Relaxed surfaces of TeNiCuCo3Fe2 (R-3m)

Miller indices refer to the conventional cell with roughly a = 4.0 Å, c = 48.7 Å. A slab's termination, or an adsorbate's site, needn't be the most stable one. Unless it was free, the lattice is the bulk crystal's, which may come from another functional.

A (0001) slab (6 Co, 2 Cu, 4 Fe, 2 Ni and 2 Te atoms, net moment 21.6 μB), relaxed in RPBE:
16
Lattice="4.0058 0 0 -2.0029 3.4692 0 0 0 27.1346" pbc="T T F"
Te 0 0 7.075
Ni 2.003 1.156 8.102
Cu 0 2.313 9.005
Co 0 0 9.862
Fe 2.003 1.156 10.603
Co 0 2.313 11.526
Fe 0 0 12.306
Co 2.003 1.156 13.112
Co 0 2.313 14.023
Fe 0 0 14.829
Co 2.003 1.156 15.609
Fe 0 2.313 16.532
Co 0 0 17.273
Cu 2.003 1.156 18.13
Ni 0 2.313 19.033
Te 0 0 20.06

A (0001) slab with H added as an adsorbate (18 Co, 6 Cu, 12 Fe, 1 H, 6 Ni and 6 Te atoms, net moment 65 μB), relaxed in RPBE with the first 24 atoms held:
49
Lattice="0 6.9383 0 -6.0088 3.4692 0 0 0 27.1346" pbc="T T F"
Te 0 0 5.825
Te -2.003 3.469 5.825
Te -4.006 6.938 5.825
Ni -2.003 1.156 6.852
Ni -4.006 4.626 6.852
Ni 0 4.626 6.852
Cu -4.006 2.313 7.755
Cu 0 2.313 7.755
Cu -2.003 5.782 7.755
Co 0 0 8.612
Co -2.003 3.469 8.612
Co -4.006 6.938 8.612
Fe -2.003 1.156 9.353
Fe -4.006 4.626 9.353
Fe 0 4.626 9.353
Co -4.006 2.313 10.276
Co 0 2.313 10.276
Co -2.003 5.782 10.276
Fe 0 0 11.056
Fe -2.003 3.469 11.056
Fe -4.006 6.938 11.056
Co -2.003 1.156 11.862
Co -4.006 4.626 11.862
Co 0 4.626 11.862
Co -4.006 2.313 12.762
Co 0 2.313 12.776
Co -2.003 5.782 12.762
Fe -0.001 0.002 13.572
Fe -2.002 3.468 13.571
Fe -4.008 6.937 13.571
Co -1.998 1.159 14.357
Co -4.012 4.629 14.357
Co -0.001 4.619 14.357
Fe -2.003 5.782 15.241
Fe -4.007 9.251 15.241
Fe -0.001 2.313 15.318
Co -2.033 3.486 16.02
Co -0.001 6.905 16.02
Co -3.978 6.955 16.019
Cu -1.952 1.186 16.878
Cu -0.001 4.565 16.878
Cu -4.058 4.656 16.878
Ni -4.007 2.314 17.704
Ni -2.003 5.782 17.704
Ni -0.002 2.312 18.012
Te -2.094 3.521 18.791
Te -0.001 6.835 18.792
Te -3.917 6.99 18.79
H -0.005 2.308 19.497

A (0001) slab with CO added as an adsorbate (1 C, 18 Co, 6 Cu, 12 Fe, 6 Ni, 1 O and 6 Te atoms, net moment 65.3 μB), relaxed in RPBE with the first 24 atoms held:
50
Lattice="0 6.9383 0 -6.0088 3.4692 0 0 0 27.1346" pbc="T T F"
Te 0 0 5.825
Te -2.003 3.469 5.825
Te -4.006 6.938 5.825
Ni -2.003 1.156 6.852
Ni -4.006 4.626 6.852
Ni 0 4.626 6.852
Cu -4.006 2.313 7.755
Cu 0 2.313 7.755
Cu -2.003 5.782 7.755
Co 0 0 8.612
Co -2.003 3.469 8.612
Co -4.006 6.938 8.612
Fe -2.003 1.156 9.353
Fe -4.006 4.626 9.353
Fe 0 4.626 9.353
Co -4.006 2.313 10.276
Co 0 2.313 10.276
Co -2.003 5.782 10.276
Fe 0 0 11.056
Fe -2.003 3.469 11.056
Fe -4.006 6.938 11.056
Co -2.003 1.156 11.862
Co -4.006 4.626 11.862
Co 0 4.626 11.862
Co -4.006 2.313 12.771
Co 0 2.313 12.771
Co -2.003 5.782 12.771
Fe 0 0 13.582
Fe -2.003 3.469 13.582
Fe -4.006 6.938 13.582
Co -2.003 1.156 14.359
Co -4.006 4.626 14.359
Co 0 4.626 14.359
Fe -4.006 2.313 15.284
Fe 0 2.313 15.284
Fe -2.003 5.782 15.283
Co 0 0 16.024
Co -2.003 3.469 16.024
Co -4.006 6.938 16.024
Cu -2.002 1.156 16.881
Cu -4.006 4.625 16.881
Cu 0 4.626 16.88
Ni -4.005 2.313 17.788
Ni 0 2.314 17.788
Ni -2.003 5.782 17.788
Te 0 0 18.807
Te -2.003 3.47 18.809
Te -4.005 6.938 18.809
C -0.007 6.928 23.389
O -5.519 4.015 24.251

A (0001) slab (18 Co, 6 Cu, 12 Fe, 6 Ni and 6 Te atoms, net moment 65.3 μB), relaxed in RPBE with the first 24 atoms held:
48
Lattice="0 6.9383 0 -6.0088 3.4692 0 0 0 27.1346" pbc="T T F"
Te 0 0 5.825
Te -2.003 3.469 5.825
Te -4.006 6.938 5.825
Ni -2.003 1.156 6.852
Ni -4.006 4.626 6.852
Ni 0 4.626 6.852
Cu -4.006 2.313 7.755
Cu 0 2.313 7.755
Cu -2.003 5.782 7.755
Co 0 0 8.612
Co -2.003 3.469 8.612
Co -4.006 6.938 8.612
Fe -2.003 1.156 9.353
Fe -4.006 4.626 9.353
Fe 0 4.626 9.353
Co -4.006 2.313 10.276
Co 0 2.313 10.276
Co -2.003 5.782 10.276
Fe 0 0 11.056
Fe -2.003 3.469 11.056
Fe -4.006 6.938 11.056
Co -2.003 1.156 11.862
Co -4.006 4.626 11.862
Co 0 4.626 11.862
Co -4.006 2.313 12.771
Co 0 2.313 12.771
Co -2.003 5.782 12.771
Fe 0 0 13.582
Fe -2.003 3.469 13.582
Fe -4.006 6.938 13.582
Co -2.003 1.156 14.359
Co -4.006 4.626 14.359
Co 0 4.626 14.359
Fe -4.006 2.313 15.284
Fe 0 2.313 15.284
Fe -2.003 5.782 15.283
Co 0 0 16.024
Co -2.003 3.469 16.024
Co -4.006 6.938 16.024
Cu -2.002 1.156 16.881
Cu -4.006 4.625 16.881
Cu 0 4.626 16.88
Ni -4.005 2.313 17.788
Ni 0 2.314 17.788
Ni -2.003 5.782 17.788
Te 0 0 18.807
Te -2.003 3.47 18.809
Te -4.005 6.938 18.809
